Relaxed point defects in Sn2O3 (R-3)

Each is one defect in a periodic cell, named by the atoms that it adds and removes. Nearby atoms may have rearranged, and its site needn't be the most stable one. Unless it was free, the lattice is the bulk crystal's, which may come from another functional.

Se in place of one Sn atom (O36SeSn23, charge +2), loosely relaxed in r2SCAN+rVV10:
60
Lattice="5.314 -9.2041 0 -2.657 -7.6701 6.8674 -7.971 -1.534 -6.8674" pbc="T T T"
O -6.237 -4.528 -5.762
O -3.446 -9.358 -5.701
Se -2.646 -10.747 -4.993
Sn -5.296 -6.15 -4.643
Sn -2.63 -13.734 -2.248
Sn -5.302 -9.191 -2.191
Sn -0.084 -9.204 -2.244
Sn -2.677 -4.598 -2.201
O -4.481 -13.777 -1.144
O -7.026 -12.265 -1.13
O -1.736 -12.183 -1.098
O -4.4 -10.786 -1.09
O 0.887 -10.791 -1.135
O -7.214 -9.204 -1.077
O -1.885 -9.191 -1.106
O 3.491 -9.205 -1.108
O -9.71 -7.641 -1.102
O -4.407 -7.609 -1.076
O 0.885 -7.626 -1.136
O -7.031 -6.154 -1.149
O -1.754 -6.176 -1.08
O -4.495 -4.584 -1.089
O 0.834 -4.638 -1.145
O -1.7 -2.96 -1.065
Sn -5.263 -15.31 -0.06
Sn -7.957 -10.799 -0.063
Sn 2.606 -10.722 -0.052
Sn 2.607 -7.694 -0.051
Sn -7.95 -7.609 -0.058
Sn 0.049 -3.104 -0.053
Sn -5.298 -12.272 0.021
Sn -0.007 -12.263 0.026
Sn -2.661 -10.726 0.038
Sn -2.665 -7.665 0.04
Sn -5.31 -6.12 0.025
Sn -0.008 -6.146 0.01
O -3.588 -15.424 1.106
O -6.11 -13.861 1.11
O -0.812 -13.8 1.143
O -3.583 -12.213 1.148
O 1.775 -12.176 1.125
O -6.288 -10.801 1.117
O -0.914 -10.785 1.139
O 4.52 -10.59 1.145
O 1.892 -9.205 1.126
O -6.282 -7.62 1.119
O -0.913 -7.604 1.145
O 1.773 -6.22 1.097
O -0.77 -4.562 1.126
O -9.029 -9.216 1.161
O -3.473 -9.201 1.162
O -3.587 -6.189 1.152
Sn -5.319 -9.214 2.24
Sn 0.018 -9.209 2.244
Sn -2.636 -4.601 2.232
Sn -2.649 -13.817 2.25
Sn 0.021 -12.316 4.619
Sn -2.667 -7.664 4.592
O 0.965 -13.941 5.781
O -1.74 -9.251 5.75

Se in place of one Sn atom (O36SeSn23, charge -2), loosely relaxed in r2SCAN+rVV10:
60
Lattice="5.314 -9.2041 0 -2.657 -7.6701 6.8674 -7.971 -1.534 -6.8674" pbc="T T T"
O -3.754 -8.799 -5.571
O -6.171 -4.579 -5.615
Sn -5.17 -6.251 -4.609
Se -4.011 -11.735 -3.735
Sn -2.716 -13.869 -2.427
Sn -5.457 -9.156 -2.345
Sn 0.096 -9.131 -2.344
Sn -2.553 -4.485 -2.261
O -1.706 -12.242 -1.305
O -4.377 -10.819 -1.335
O 0.985 -10.803 -1.257
O -1.781 -9.174 -1.293
O -4.448 -4.611 -1.259
O -4.344 -7.626 -1.237
O 0.997 -7.537 -1.167
O -1.685 -6.164 -1.231
O -4.477 -13.869 -1.145
O -7.08 -12.176 -1.062
O -7.174 -9.229 -1.094
O -7.027 -6.315 -1.084
O 0.818 -4.504 -1.067
O -1.643 -2.942 -1.052
O 3.539 -9.16 -1.014
O -4.38 -16.872 -0.913
Sn 0.011 -12.286 -0.18
Sn -2.617 -10.734 -0.232
Sn -5.257 -12.274 -0.12
Sn -2.619 -7.667 -0.142
Sn -5.272 -6.153 -0.115
Sn 0.008 -6.104 -0.056
Sn 2.638 -10.703 -0.003
Sn -5.28 -15.334 0.107
Sn 2.693 -7.593 0.06
Sn -7.909 -10.708 0.187
Sn -7.902 -7.696 0.16
Sn 0.036 -3.039 0.193
O -3.485 -12.178 0.949
O -0.904 -10.795 0.924
O -3.4 -9.228 0.949
O -0.746 -13.79 1.003
O 1.685 -12.226 1.016
O 1.728 -9.175 1.007
O -0.919 -7.619 1.01
O -3.516 -6.176 0.976
O -6.022 -13.697 1.128
O -6.037 -10.799 1.063
O -6.051 -7.575 1.148
O 1.659 -6.145 1.132
O -0.859 -4.635 1.124
O -3.496 -15.327 1.173
O 4.213 -10.904 1.315
O -8.376 -9.193 1.388
Sn -2.556 -13.701 2.132
Sn -0.05 -9.242 2.125
Sn -5.181 -9.212 2.165
Sn -2.725 -4.593 2.171
Sn 0.005 -12.216 4.682
Sn -2.58 -7.662 4.808
O 0.946 -13.794 5.746
O -1.743 -9.197 6.009

Se in place of one Sn atom (O36SeSn23, charge -4), loosely relaxed in r2SCAN+rVV10:
60
Lattice="5.314 -9.2041 0 -2.657 -7.6701 6.8674 -7.971 -1.534 -6.8674" pbc="T T T"
O -3.74 -8.935 -5.604
O -6.249 -4.551 -5.583
Sn -5.316 -6.219 -4.592
Sn -2.926 -13.704 -2.36
Sn -2.553 -4.536 -2.385
Sn -5.385 -9.413 -2.305
Sn 0.052 -9.098 -2.339
O -4.533 -4.61 -1.453
O -1.791 -12.139 -1.277
O 0.984 -10.773 -1.348
O -4.33 -7.682 -1.259
O 1.033 -7.497 -1.26
O -1.673 -6.187 -1.31
O -1.663 -2.958 -1.314
O -1.794 -9.197 -1.223
O 3.542 -9.118 -1.191
O -7.066 -6.301 -1.162
O 0.82 -4.497 -1.125
O -4.385 -10.736 -0.951
O -7.091 -9.273 -1.036
O -4.346 -16.827 -0.915
O -4.356 -13.821 -0.81
O -7.063 -12.229 -0.786
Sn 0.022 -12.274 -0.304
Sn -5.27 -6.149 -0.248
Sn 2.713 -10.713 -0.117
Sn -2.606 -7.631 -0.135
Sn 2.737 -7.579 -0.053
Sn 0.033 -6.072 -0.121
Sn -2.584 -10.693 -0.019
Sn 0.032 -3.027 0.018
Sn -7.869 -7.689 0.12
Sn -5.245 -15.355 0.248
Sn -5.248 -12.253 0.157
Sn -7.937 -10.699 0.266
O 1.742 -12.322 0.758
O 1.755 -9.162 0.844
O -0.745 -13.779 0.878
O -0.861 -7.589 0.946
O -3.54 -6.116 0.866
O -0.791 -10.818 0.958
O -0.993 -1.685 1.02
O -3.318 -9.134 1.116
O -6.038 -7.526 1.106
O 1.705 -6.152 1.059
O -0.855 -4.616 1.059
O -3.435 -12.129 1.202
O -3.441 -15.385 1.266
O -6.018 -13.753 1.338
O -6.1 -10.779 1.301
O -8.423 -9.136 1.38
Sn 0.117 -9.239 2.128
Sn -2.691 -4.496 2.122
Sn -2.415 -13.753 2.192
Sn -5.168 -9.095 2.226
Se 2.565 -10.91 3.48
Sn 0.29 -12.118 4.598
Sn -2.505 -7.614 4.754
O 1.089 -13.743 5.765
O -1.618 -9.192 5.862

Se in place of one Sn atom (O36SeSn23, charge -3, atomic moments summing to 0.7 μB), loosely relaxed in r2SCAN+rVV10:
60
Lattice="5.314 -9.2041 0 -2.657 -7.6701 6.8674 -7.971 -1.534 -6.8674" pbc="T T T"
O -3.732 -8.922 -5.598
O -6.208 -4.562 -5.622
Sn -5.302 -6.228 -4.593
Sn 0.064 -9.107 -2.352
Sn -2.552 -4.521 -2.367
Sn -2.813 -13.8 -2.301
Sn -5.375 -9.342 -2.295
O -4.523 -4.61 -1.427
O -1.774 -12.171 -1.267
O 0.989 -10.785 -1.345
O -4.331 -7.66 -1.26
O -1.658 -6.177 -1.311
O -1.627 -2.956 -1.272
O -1.79 -9.199 -1.246
O 1.04 -7.506 -1.25
O -7.107 -9.238 -1.052
O 3.557 -9.132 -1.149
O -7.071 -6.265 -1.144
O 0.862 -4.485 -1.109
O -4.385 -10.74 -0.996
O -4.351 -16.811 -0.929
O -4.418 -13.819 -0.899
O -7.015 -12.175 -0.903
Sn 0.026 -12.273 -0.28
Sn -2.595 -7.637 -0.151
Sn -5.261 -6.141 -0.223
Sn -2.585 -10.696 -0.053
Sn 2.701 -10.72 -0.119
Sn 0.04 -6.085 -0.122
Sn 2.728 -7.602 -0.015
Sn -5.236 -12.247 0.134
Sn -7.887 -7.678 0.131
Sn 0.025 -3.015 0.082
Sn -5.264 -15.344 0.219
Sn -7.918 -10.686 0.241
O 1.743 -12.322 0.786
O -0.735 -13.781 0.904
O 1.75 -9.182 0.873
O -0.863 -7.596 0.942
O -3.523 -6.131 0.872
O -0.806 -10.814 0.953
O 4.234 -10.944 1.14
O -3.325 -9.142 1.083
O -6.047 -7.522 1.098
O 1.698 -6.159 1.072
O -0.834 -4.633 1.054
O -3.456 -15.349 1.237
O -3.433 -12.144 1.164
O -6.038 -13.736 1.292
O -6.094 -10.777 1.267
O -8.422 -9.14 1.375
Sn 0.074 -9.23 2.124
Sn -2.684 -4.532 2.118
Sn -2.423 -13.748 2.184
Sn -5.161 -9.097 2.211
Se 2.656 -10.859 3.388
Sn 0.149 -12.154 4.693
Sn -2.511 -7.619 4.762
O 1.031 -13.751 5.774
O -1.661 -9.181 5.926

Se in place of one Sn atom (O36SeSn23, charge -1, atomic moments summing to 0.7 μB), loosely relaxed in r2SCAN+rVV10:
60
Lattice="5.314 -9.2041 0 -2.657 -7.6701 6.8674 -7.971 -1.534 -6.8674" pbc="T T T"
O -6.18 -4.567 -5.642
O -3.755 -8.857 -5.55
Sn -5.233 -6.224 -4.612
Se -3.858 -11.814 -3.816
Sn -5.404 -9.208 -2.323
Sn 0.076 -9.14 -2.339
Sn -2.555 -4.486 -2.278
Sn -2.733 -13.848 -2.232
O -1.717 -12.258 -1.25
O -4.353 -10.862 -1.299
O -1.804 -9.198 -1.277
O -4.364 -7.616 -1.265
O -4.458 -4.586 -1.27
O 0.971 -10.8 -1.24
O 0.994 -7.569 -1.15
O -7.065 -6.23 -1.16
O -1.687 -6.166 -1.243
O -4.495 -13.866 -1.1
O -7.061 -12.17 -1.05
O -7.147 -9.196 -1.121
O 0.835 -4.534 -1.101
O -1.639 -2.938 -1.07
O 3.538 -9.165 -1.014
O -4.39 -16.841 -0.95
Sn -2.624 -10.731 -0.166
Sn -2.627 -7.666 -0.158
Sn -5.272 -6.127 -0.153
Sn -5.271 -12.271 -0.051
Sn 0.026 -12.274 -0.142
Sn 0.01 -6.118 -0.067
Sn 2.639 -10.709 -0.018
Sn -7.927 -7.682 0.115
Sn 2.686 -7.61 0.074
Sn 0.063 -3.054 0.12
Sn -5.305 -15.355 0.151
Sn -7.914 -10.69 0.159
O -3.526 -6.173 0.95
O -0.75 -13.798 0.993
O -3.491 -12.187 1.001
O 1.717 -12.231 1.026
O -0.901 -10.793 0.956
O -3.43 -9.203 0.956
O -0.929 -7.619 1.003
O -3.49 -15.32 1.148
O -6.061 -10.774 1.083
O 1.763 -9.201 1.053
O -6.09 -7.535 1.072
O 1.654 -6.154 1.138
O -0.832 -4.621 1.104
O -6.051 -13.713 1.17
O 4.268 -10.896 1.28
O -8.407 -9.175 1.34
Sn -0.05 -9.22 2.139
Sn -2.54 -13.726 2.159
Sn -5.218 -9.156 2.153
Sn -2.696 -4.624 2.154
Sn 0.043 -12.225 4.681
Sn -2.599 -7.648 4.778
O 0.947 -13.799 5.779
O -1.73 -9.196 5.954

Se in place of one Sn atom (O36SeSn23, charge +1, atomic moments summing to 0.8 μB), loosely relaxed in r2SCAN+rVV10:
60
Lattice="5.314 -9.2041 0 -2.657 -7.6701 6.8674 -7.971 -1.534 -6.8674" pbc="T T T"
O -6.239 -4.522 -5.731
O -3.537 -9.136 -5.625
Se -2.644 -10.727 -5.204
Sn -5.296 -6.145 -4.637
Sn -2.651 -13.762 -2.266
Sn -0.037 -9.2 -2.256
Sn -5.323 -9.199 -2.231
Sn -2.657 -4.587 -2.236
O -4.505 -13.779 -1.157
O -7.038 -6.181 -1.161
O -7.054 -12.227 -1.111
O -1.738 -12.194 -1.14
O -4.401 -10.784 -1.123
O 0.914 -10.792 -1.136
O -7.198 -9.201 -1.098
O -1.863 -9.2 -1.143
O -4.394 -7.617 -1.123
O 0.924 -7.616 -1.139
O -1.736 -6.19 -1.13
O -4.501 -4.592 -1.145
O 0.824 -4.601 -1.118
O -1.72 -2.996 -1.1
O 3.532 -9.211 -1.027
O -9.727 -7.657 -1.041
Sn -5.282 -15.296 -0.034
Sn -5.304 -12.257 -0.001
Sn -0.011 -12.275 -0.02
Sn -7.961 -10.757 -0.004
Sn 2.62 -10.758 -0.004
Sn -2.657 -10.731 -0.01
Sn -2.654 -7.669 -0.01
Sn 2.629 -7.681 -0.009
Sn -7.937 -7.622 -0.024
Sn -5.299 -6.126 -0.023
Sn -0.004 -6.149 -0.014
Sn 0.001 -3.099 0.016
O -3.57 -15.383 1.092
O -6.115 -13.815 1.109
O -0.814 -13.811 1.096
O -3.574 -12.208 1.111
O 1.722 -12.227 1.113
O -6.247 -10.786 1.117
O -0.919 -10.796 1.101
O -3.457 -9.202 1.12
O 1.86 -9.207 1.125
O -6.23 -7.603 1.107
O -0.91 -7.625 1.105
O -3.575 -6.195 1.104
O 1.754 -6.201 1.102
O -0.797 -4.626 1.129
O 4.319 -10.893 1.247
O -8.763 -9.158 1.245
Sn -2.633 -13.799 2.221
Sn -5.288 -9.196 2.222
Sn -0.001 -9.222 2.223
Sn -2.654 -4.619 2.221
Sn 0.002 -12.285 4.642
Sn -2.665 -7.667 4.641
O 0.947 -13.911 5.773
O -1.774 -9.213 5.847

Se in place of one Sn atom (O84SeSn55), relaxed in r2SCAN+rVV10:
140
Lattice="10.628 9.2041 0 -2.657 13.8062 0 2.657 7.6701 13.7349" pbc="T T T"
Sn -0.007 6.095 0.032
Sn 5.334 15.34 0
Sn 7.985 16.89 0.019
Sn 0.046 3.012 0.069
Sn 0.058 12.301 0.081
Sn 0.064 15.298 0.09
Sn 8.025 19.969 0.055
O 7.049 9.181 1.024
O 4.519 4.596 1.103
O 1.736 6.176 1.128
O -0.919 7.586 1.141
O 4.376 7.597 1.088
O 1.855 9.172 1.108
O 4.419 10.769 1.079
O 1.832 12.158 1.138
O 7.031 12.197 1.107
O 4.515 13.804 1.11
O 1.844 15.441 1.142
O 7.062 15.413 1.132
O 4.433 16.845 1.09
O 7.169 18.446 1.142
O 4.383 20.014 1.086
O 1.763 3.006 1.168
O 9.631 10.636 1.215
O -0.889 10.782 1.162
O 9.811 13.736 1.158
O -0.499 13.798 1.246
O 6.977 21.529 1.17
Sn 2.695 4.605 2.237
Sn 0.035 9.18 2.237
Sn 5.278 9.183 2.213
Sn 2.657 13.796 2.23
Sn 7.943 13.788 2.234
Sn 5.298 18.426 2.22
Se 7.25 22.968 2.273
Sn 2.647 10.722 4.62
Sn 7.932 10.748 4.621
Sn -0.022 15.329 4.58
Sn 5.304 15.33 4.626
Sn 10.608 15.329 4.628
Sn 2.643 19.934 4.626
Sn 7.951 19.933 4.626
O 0.904 4.53 5.724
O 3.46 6.131 5.732
O 0.907 7.712 5.734
O 6.217 7.717 5.734
O 3.556 9.125 5.734
O 0.801 10.728 5.72
O 6.102 10.727 5.736
O 3.567 12.315 5.727
O 8.878 12.329 5.735
O 0.901 13.732 5.708
O 6.215 13.731 5.733
O 3.463 15.334 5.726
O 8.769 15.335 5.735
O 0.912 16.921 5.723
O 6.221 16.924 5.733
O 3.561 18.336 5.727
O 8.87 18.336 5.721
O 6.112 19.934 5.731
O 8.876 21.53 5.708
O 6.21 22.941 5.709
O 8.755 24.539 5.697
Sn -0.016 12.264 6.831
Sn 10.614 12.261 6.844
Sn 2.637 13.794 6.826
Sn 2.641 16.863 6.846
Sn -0.011 18.391 6.834
Sn 5.297 18.398 6.848
Sn 10.612 18.399 6.837
Sn 5.297 21.469 6.846
Sn 7.953 23.007 6.822
Sn 2.64 7.656 6.859
Sn 5.292 9.189 6.851
Sn 5.296 12.259 6.859
Sn 7.955 13.797 6.852
Sn 7.953 16.866 6.855
O 9.795 19.934 7.949
O 7.042 21.534 7.949
O 9.688 22.944 7.945
O 1.828 6.112 7.965
O 4.379 7.718 7.976
O 1.714 9.135 7.967
O 4.476 10.722 7.971
O 1.719 12.324 7.955
O 7.036 12.323 7.971
O 4.366 13.736 7.962
O 9.694 13.736 7.969
O 1.826 15.321 7.956
O 7.136 15.327 7.97
O 4.378 16.924 7.967
O 9.695 16.929 7.965
O 1.719 18.336 7.965
O 7.032 18.343 7.968
O 4.483 19.931 7.965
O 4.377 22.945 7.963
O 7.143 24.529 7.959
O 9.697 26.122 7.956
Sn 2.633 10.731 9.067
Sn 7.962 10.725 9.068
Sn -0.012 15.321 9.054
Sn 5.289 15.322 9.069
Sn 10.618 15.329 9.066
Sn 2.645 19.924 9.074
Sn 7.959 19.942 9.063
Sn 5.288 12.214 11.529
Sn 2.659 16.88 11.535
Sn 7.932 16.878 11.463
Sn 10.669 21.441 11.55
Sn 5.325 21.48 11.491
Sn 8.013 26.095 11.527
Sn 2.696 7.667 11.56
O 8.856 15.246 12.534
O 8.875 18.491 12.547
O 6.23 10.65 12.647
O 6.212 13.832 12.599
O 3.547 15.244 12.623
O 6.109 16.846 12.581
O 0.823 16.894 12.644
O 11.44 16.875 12.624
O 6.238 19.859 12.581
O 3.531 21.474 12.593
O 8.819 21.48 12.62
O 6.279 23.08 12.591
O 8.918 24.497 12.624
O 6.148 26.088 12.589
O 3.594 9.206 12.72
O 3.457 12.226 12.652
O 3.564 18.465 12.652
O 11.596 19.824 12.696
O 0.936 19.918 12.708
O 11.546 23.046 12.654
O 8.95 27.701 12.67
Sn 7.95 13.797 13.707
Sn 5.293 15.311 13.712
Sn 10.563 15.338 13.666
Sn 5.328 18.38 13.715
Sn 10.558 18.389 13.708
Sn 7.952 19.948 13.71
Sn 5.347 24.547 13.707

Se in place of one Sn atom (O36SeSn23, charge +2), relaxed in HSE06:
60
Lattice="5.314 -9.2041 0 -2.657 -7.6701 6.8674 -7.971 -1.534 -6.8674" pbc="T T T"
O -6.236 -4.527 -5.768
O -3.438 -9.378 -5.708
Se -2.649 -10.747 -5.006
Sn -5.295 -6.158 -4.663
Sn -2.627 -13.737 -2.227
Sn -5.307 -9.185 -2.168
Sn -0.085 -9.201 -2.228
Sn -2.677 -4.595 -2.176
O -4.483 -13.777 -1.138
O -7.028 -12.263 -1.122
O -1.736 -12.183 -1.089
O -4.403 -10.785 -1.083
O 0.887 -10.793 -1.128
O -7.225 -9.203 -1.053
O -1.886 -9.192 -1.098
O 3.486 -9.207 -1.103
O -9.706 -7.634 -1.095
O -4.406 -7.607 -1.066
O 0.885 -7.623 -1.132
O -7.029 -6.157 -1.136
O -1.754 -6.179 -1.074
O -4.496 -4.584 -1.078
O 0.836 -4.64 -1.137
O -1.691 -2.951 -1.043
Sn -5.26 -15.307 -0.063
Sn -7.958 -10.801 -0.061
Sn 2.602 -10.72 -0.055
Sn 2.602 -7.699 -0.058
Sn -7.951 -7.605 -0.054
Sn 0.055 -3.111 -0.051
Sn -5.299 -12.273 0.017
Sn -0.008 -12.263 0.025
Sn -2.662 -10.727 0.035
Sn -2.665 -7.666 0.039
Sn -5.308 -6.119 0.027
Sn -0.009 -6.147 0.006
O -3.592 -15.424 1.096
O -6.108 -13.863 1.097
O -0.806 -13.798 1.136
O -3.586 -12.211 1.138
O 1.774 -12.169 1.118
O -6.29 -10.805 1.107
O -0.915 -10.784 1.129
O 4.531 -10.57 1.141
O 1.892 -9.205 1.11
O -6.285 -7.614 1.114
O -0.913 -7.601 1.137
O -3.584 -6.189 1.143
O 1.773 -6.227 1.083
O -0.765 -4.565 1.115
O -9.052 -9.215 1.153
O -3.471 -9.202 1.152
Sn -2.648 -13.814 2.229
Sn -5.319 -9.215 2.218
Sn 0.018 -9.208 2.225
Sn -2.633 -4.598 2.213
Sn 0.022 -12.316 4.636
Sn -2.665 -7.664 4.612
O 0.969 -13.951 5.794
O -1.737 -9.261 5.756

Se in place of one Sn atom (O36SeSn23, charge +1, atomic moments summing to 0.8 μB), relaxed in HSE06:
60
Lattice="5.314 -9.2041 0 -2.657 -7.6701 6.8674 -7.971 -1.534 -6.8674" pbc="T T T"
O -6.238 -4.522 -5.734
O -3.525 -9.152 -5.637
Se -2.644 -10.731 -5.243
Sn -5.293 -6.148 -4.651
Sn -2.653 -13.764 -2.25
Sn -5.331 -9.195 -2.21
Sn -0.032 -9.199 -2.237
Sn -2.655 -4.585 -2.215
O -7.038 -6.184 -1.154
O -4.507 -13.778 -1.147
O -7.054 -12.225 -1.101
O -1.737 -12.193 -1.135
O -4.403 -10.786 -1.12
O 0.92 -10.794 -1.126
O -7.208 -9.203 -1.079
O -1.864 -9.199 -1.139
O -4.394 -7.614 -1.117
O 0.925 -7.613 -1.129
O -1.733 -6.191 -1.12
O -4.502 -4.59 -1.136
O 0.826 -4.601 -1.104
O -1.714 -2.994 -1.084
O 3.525 -9.212 -1.02
O -9.723 -7.648 -1.037
Sn -5.282 -15.295 -0.033
Sn -5.305 -12.256 -0.002
Sn -0.01 -12.272 -0.02
Sn -7.962 -10.759 0
Sn 2.625 -10.759 0.001
Sn -2.658 -10.729 -0.016
Sn -2.655 -7.669 -0.013
Sn 2.628 -7.682 -0.009
Sn -7.939 -7.621 -0.023
Sn -5.3 -6.125 -0.026
Sn -0.002 -6.149 -0.011
Sn 0.003 -3.101 0.023
O -3.571 -15.382 1.083
O -6.112 -13.815 1.1
O -0.81 -13.808 1.086
O -3.575 -12.203 1.099
O 1.722 -12.225 1.106
O -6.248 -10.787 1.109
O -0.922 -10.795 1.089
O -3.457 -9.202 1.107
O 1.861 -9.208 1.115
O -6.233 -7.6 1.097
O -0.913 -7.622 1.097
O -3.576 -6.195 1.092
O 1.754 -6.206 1.097
O -0.796 -4.627 1.122
O 4.33 -10.884 1.239
O -8.787 -9.156 1.234
Sn -2.631 -13.795 2.201
Sn -5.287 -9.195 2.204
Sn -0.004 -9.221 2.202
Sn -2.656 -4.621 2.205
Sn 0.002 -12.285 4.663
Sn -2.665 -7.669 4.666
O 0.949 -13.917 5.787
O -1.769 -9.225 5.85

Se in place of one Sn atom (O36SeSn23), loosely relaxed in HSE06:
60
Lattice="5.314 -9.2041 0 -2.657 -7.6701 6.8674 -7.971 -1.534 -6.8674" pbc="T T T"
O -3.66 -9.294 -5.678
O -6.21 -4.551 -5.701
Se -3.378 -10.762 -4.636
Sn -5.293 -6.171 -4.643
Sn -0.042 -9.174 -2.299
Sn -2.678 -13.845 -2.201
Sn -5.33 -9.206 -2.225
Sn -2.63 -4.545 -2.213
O -1.752 -12.22 -1.158
O -4.396 -10.841 -1.15
O 0.894 -10.817 -1.213
O -1.866 -9.2 -1.176
O -4.364 -7.595 -1.152
O 0.891 -7.551 -1.171
O -4.498 -4.584 -1.17
O -4.514 -13.86 -1.1
O -7.102 -9.217 -1.119
O 3.455 -9.188 -1.112
O -7.057 -6.217 -1.098
O -1.732 -6.162 -1.14
O 0.827 -4.556 -1.093
O -1.672 -2.957 -1.057
O -7.051 -12.233 -1.032
O -9.687 -7.668 -1.003
Sn -0.021 -12.267 -0.061
Sn -2.671 -10.738 -0.051
Sn 2.587 -10.725 -0.077
Sn -5.285 -6.124 -0.05
Sn -5.285 -12.319 0.012
Sn -2.648 -7.665 -0.042
Sn 2.579 -7.671 -0.043
Sn -0.019 -6.093 -0.02
Sn -5.262 -15.395 0.058
Sn -7.903 -10.711 0.104
Sn -7.902 -7.709 0.088
Sn 0.058 -3.023 0.051
O -0.931 -10.789 1.044
O 1.737 -9.208 1.006
O -3.541 -6.161 1.048
O -3.542 -15.397 1.143
O -0.777 -13.796 1.072
O -3.532 -12.237 1.08
O 1.718 -12.191 1.058
O -6.126 -10.862 1.147
O 4.314 -10.67 1.149
O -3.438 -9.203 1.076
O -6.12 -7.562 1.123
O -0.925 -7.587 1.075
O 1.715 -6.198 1.097
O -0.802 -4.549 1.119
O -6.088 -13.88 1.154
O -8.447 -9.205 1.248
Sn -2.591 -13.799 2.197
Sn -5.275 -9.205 2.201
Sn -0.038 -9.212 2.166
Sn -2.678 -4.589 2.172
Sn 0.03 -12.261 4.722
Sn -2.625 -7.667 4.721
O 0.969 -13.91 5.834
O -1.706 -9.22 5.855

Se in place of one Sn atom (O36SeSn23, charge -1, atomic moments summing to 0.7 μB), relaxed in HSE06:
60
Lattice="5.314 -9.2041 0 -2.657 -7.6701 6.8674 -7.971 -1.534 -6.8674" pbc="T T T"
O -6.185 -4.566 -5.665
O -3.749 -8.862 -5.584
Sn -5.238 -6.216 -4.634
Se -3.812 -11.846 -3.852
Sn -5.398 -9.209 -2.31
Sn 0.073 -9.137 -2.319
Sn -2.565 -4.494 -2.261
Sn -2.735 -13.841 -2.205
O -4.352 -10.854 -1.271
O -1.806 -9.195 -1.259
O -4.465 -4.586 -1.255
O -1.726 -12.254 -1.236
O 0.965 -10.803 -1.23
O -4.364 -7.611 -1.249
O -7.065 -6.227 -1.152
O -1.689 -6.167 -1.228
O -4.495 -13.854 -1.092
O -7.141 -9.193 -1.119
O 0.995 -7.568 -1.136
O 0.833 -4.542 -1.104
O -1.645 -2.938 -1.068
O -4.384 -16.832 -0.951
O -7.056 -12.166 -1.04
O 3.536 -9.172 -1.005
Sn -2.628 -10.726 -0.155
Sn -2.63 -7.664 -0.15
Sn 0.02 -12.273 -0.139
Sn -5.274 -6.127 -0.146
Sn 0.012 -6.118 -0.065
Sn -5.27 -12.264 -0.042
Sn 2.636 -10.711 -0.023
Sn -5.31 -15.35 0.142
Sn -7.926 -7.685 0.113
Sn 2.688 -7.61 0.071
Sn 0.064 -3.061 0.099
Sn -7.915 -10.684 0.155
O -0.752 -13.796 0.989
O -3.492 -12.185 1.006
O 1.714 -12.228 1.017
O -0.904 -10.795 0.954
O -3.425 -9.198 0.964
O 1.773 -9.203 1.049
O -0.929 -7.615 1
O -3.529 -6.172 0.952
O -3.493 -15.32 1.132
O -6.068 -10.774 1.085
O -6.093 -7.537 1.069
O 1.66 -6.151 1.124
O -0.826 -4.619 1.09
O -6.056 -13.714 1.156
O 4.262 -10.927 1.278
O -8.404 -9.173 1.319
Sn -2.544 -13.735 2.148
Sn -5.22 -9.158 2.147
Sn -0.043 -9.22 2.125
Sn -2.689 -4.62 2.137
Sn 0.045 -12.221 4.693
Sn -2.599 -7.642 4.792
O 0.945 -13.802 5.772
O -1.729 -9.197 5.952

Se in place of one Sn atom (O36SeSn23, charge -2), loosely relaxed in HSE06:
60
Lattice="5.314 -9.2041 0 -2.657 -7.6701 6.8674 -7.971 -1.534 -6.8674" pbc="T T T"
O -3.756 -8.799 -5.602
O -6.176 -4.573 -5.633
Sn -5.184 -6.247 -4.631
Se -4.01 -11.769 -3.772
Sn -2.726 -13.864 -2.406
Sn -5.44 -9.16 -2.326
Sn 0.094 -9.132 -2.327
Sn -2.562 -4.486 -2.241
O -1.709 -12.24 -1.287
O -4.368 -10.823 -1.312
O -1.783 -9.174 -1.278
O 0.981 -10.807 -1.248
O -4.343 -7.618 -1.224
O 0.996 -7.535 -1.158
O -1.686 -6.161 -1.218
O -4.45 -4.613 -1.237
O -4.488 -13.857 -1.136
O -7.159 -9.229 -1.09
O -7.018 -6.328 -1.073
O 0.819 -4.508 -1.068
O -7.076 -12.169 -1.049
O 3.536 -9.164 -1.007
O -1.646 -2.941 -1.049
O -4.377 -16.862 -0.916
Sn 0.008 -12.285 -0.174
Sn -2.615 -10.733 -0.223
Sn -5.258 -12.268 -0.107
Sn -2.62 -7.665 -0.141
Sn -5.275 -6.155 -0.103
Sn 0.012 -6.102 -0.057
Sn 2.634 -10.707 -0.007
Sn -5.288 -15.33 0.1
Sn 2.693 -7.592 0.054
Sn -7.911 -10.698 0.185
Sn -7.898 -7.7 0.157
Sn 0.039 -3.04 0.176
O -0.902 -10.794 0.922
O -3.393 -9.223 0.949
O -0.745 -13.79 1.003
O -3.486 -12.177 0.954
O 1.686 -12.225 1.01
O 1.733 -9.176 0.998
O -0.918 -7.615 1.001
O -3.517 -6.177 0.978
O -6.032 -13.699 1.12
O -6.047 -10.799 1.07
O 1.661 -6.145 1.118
O -0.848 -4.629 1.112
O -3.5 -15.326 1.152
O -6.05 -7.58 1.153
O 4.206 -10.927 1.31
O -8.381 -9.188 1.366
Sn -2.558 -13.712 2.115
Sn -0.045 -9.24 2.106
Sn -5.174 -9.216 2.157
Sn -2.711 -4.589 2.154
Sn 0.011 -12.207 4.695
Sn -2.582 -7.655 4.822
O 0.94 -13.795 5.738
O -1.741 -9.196 6.005
